Relaxed surfaces of Ti5N4 (R-3m)

Miller indices refer to the conventional cell with roughly a = 3.0 Å, c = 36.6 Å. A slab's termination, or an adsorbate's site, needn't be the most stable one. Unless it was free, the lattice is the bulk crystal's, which may come from another functional.

A (1 0 -1 10) slab (40 N and 50 Ti atoms), relaxed in r2SCAN:
90
Lattice="2.9964 0 0 0 29.7508 0 0 0 23.1978" pbc="T T F"
N 1.498 13.518 7.248
N 1.498 28.394 7.248
N 1.498 10.5 7.312
N 1.498 25.376 7.312
N 1.498 7.574 7.435
Ti 0 14.854 7.417
N 1.498 22.449 7.435
Ti 0 29.729 7.417
N 1.498 4.608 7.481
Ti 0 9.058 7.534
Ti 0 11.97 7.47
N 1.498 19.484 7.481
Ti 0 23.934 7.534
Ti 0 26.845 7.47
Ti 0 6.082 7.636
Ti 0 20.957 7.636
Ti 0 3.248 7.692
Ti 0 18.123 7.692
N 0 0.084 9.442
Ti 1.498 1.503 9.422
Ti 1.498 13.508 9.449
N 0 14.96 9.442
Ti 1.498 16.379 9.422
Ti 1.498 28.384 9.449
N 0 9.085 9.523
Ti 1.498 10.583 9.492
N 0 12.024 9.496
N 0 23.961 9.523
Ti 1.498 25.458 9.492
N 0 26.9 9.496
Ti 1.498 4.694 9.647
N 0 6.129 9.646
Ti 1.498 7.58 9.622
Ti 1.498 19.57 9.647
N 0 21.004 9.646
Ti 1.498 22.455 9.622
Ti 0 0.152 11.523
N 1.498 1.62 11.482
Ti 0 3.02 11.484
Ti 0 15.028 11.523
N 1.498 16.495 11.482
Ti 0 17.896 11.484
N 1.498 10.609 11.625
Ti 0 12.071 11.599
N 1.498 13.534 11.572
N 1.498 25.484 11.625
Ti 0 26.947 11.599
N 1.498 28.409 11.572
Ti 0 6.247 11.714
N 1.498 7.648 11.716
Ti 0 9.115 11.675
Ti 0 21.122 11.714
N 1.498 22.523 11.716
Ti 0 23.99 11.675
Ti 1.498 1.688 13.576
N 0 3.138 13.552
Ti 1.498 4.573 13.55
Ti 1.498 16.563 13.576
N 0 18.014 13.552
Ti 1.498 19.448 13.55
N 0 0.182 13.675
Ti 1.498 10.634 13.749
N 0 12.119 13.702
Ti 1.498 13.56 13.706
N 0 15.057 13.675
Ti 1.498 25.51 13.749
N 0 26.994 13.702
Ti 1.498 28.435 13.706
Ti 1.498 7.764 13.776
N 0 9.183 13.756
Ti 1.498 22.639 13.776
N 0 24.058 13.756
Ti 0 6.019 15.506
Ti 0 20.895 15.506
Ti 0 3.186 15.562
Ti 0 18.061 15.562
Ti 0 0.209 15.664
N 1.498 4.659 15.717
Ti 0 12.173 15.728
Ti 0 15.084 15.664
N 1.498 19.535 15.717
Ti 0 27.048 15.728
N 1.498 1.693 15.763
Ti 0 9.289 15.78
N 1.498 16.569 15.763
Ti 0 24.165 15.78
N 1.498 10.625 15.95
N 1.498 13.643 15.886
N 1.498 25.5 15.95
N 1.498 28.518 15.886

A (10-17) slab (40 N and 50 Ti atoms), relaxed in r2SCAN with the first 30 atoms held:
90
Lattice="2.9964 0 0 0 27.0644 0 0 0 25.8749" pbc="T T F"
Ti 1.498 8.785 11.06
Ti 0 22.317 11.06
N 0 10.254 11.292
N 1.498 23.787 11.292
Ti 1.498 11.647 11.563
Ti 0 25.179 11.563
Ti 0 1.125 11.991
Ti 1.498 14.657 11.991
N 1.498 2.518 12.262
N 0 16.05 12.262
Ti 0 3.987 12.494
Ti 1.498 17.519 12.494
N 1.498 5.5 12.704
N 0 19.032 12.704
Ti 0 6.967 12.937
Ti 1.498 20.499 12.937
N 1.498 8.433 13.171
N 0 21.965 13.171
Ti 0 9.946 13.381
Ti 1.498 23.478 13.381
N 1.498 11.415 13.613
N 0 24.948 13.613
Ti 0 12.808 13.884
Ti 1.498 26.34 13.884
Ti 1.498 2.286 14.312
Ti 0 15.818 14.312
N 0 3.679 14.582
N 1.498 17.211 14.582
Ti 1.498 5.148 14.814
Ti 0 18.68 14.814
N 1.498 0.343 7.542
Ti 1.498 12.515 7.522
N 0 13.875 7.542
Ti 0 26.047 7.522
Ti 0 1.755 7.98
Ti 1.498 15.288 7.98
N 1.498 3.241 8.054
N 0 16.773 8.054
Ti 0 4.673 8.427
Ti 1.498 18.205 8.427
N 1.498 6.124 8.467
N 0 19.656 8.467
Ti 0 7.54 8.86
N 1.498 9.067 8.901
Ti 1.498 21.072 8.86
N 0 22.599 8.901
Ti 0 10.376 9.191
Ti 1.498 23.908 9.191
Ti 0 13.489 9.671
Ti 1.498 27.021 9.671
N 0 1.397 9.944
N 1.498 14.929 9.944
Ti 1.498 2.837 10.206
Ti 0 16.369 10.206
N 0 4.348 10.384
N 1.498 17.88 10.384
Ti 1.498 5.843 10.627
Ti 0 19.375 10.627
N 0 7.283 10.859
N 1.498 20.815 10.859
N 0 6.65 15.016
N 1.498 20.182 15.016
Ti 1.498 8.09 15.248
Ti 0 21.623 15.248
N 0 9.585 15.49
N 1.498 23.118 15.49
Ti 1.498 11.096 15.669
Ti 0 24.628 15.669
N 0 12.536 15.931
N 1.498 26.068 15.931
Ti 0 0.444 16.204
Ti 1.498 13.976 16.204
Ti 0 3.558 16.684
Ti 1.498 17.09 16.684
N 1.498 4.866 16.974
Ti 0 6.393 17.015
N 0 18.398 16.974
Ti 1.498 19.925 17.015
N 1.498 7.81 17.408
Ti 0 9.26 17.448
N 0 21.342 17.408
Ti 1.498 22.792 17.448
N 1.498 10.692 17.821
N 0 24.224 17.821
Ti 0 12.178 17.895
Ti 1.498 25.71 17.895
N 0 0.058 18.333
N 1.498 13.59 18.333
Ti 1.498 1.418 18.353
Ti 0 14.951 18.353
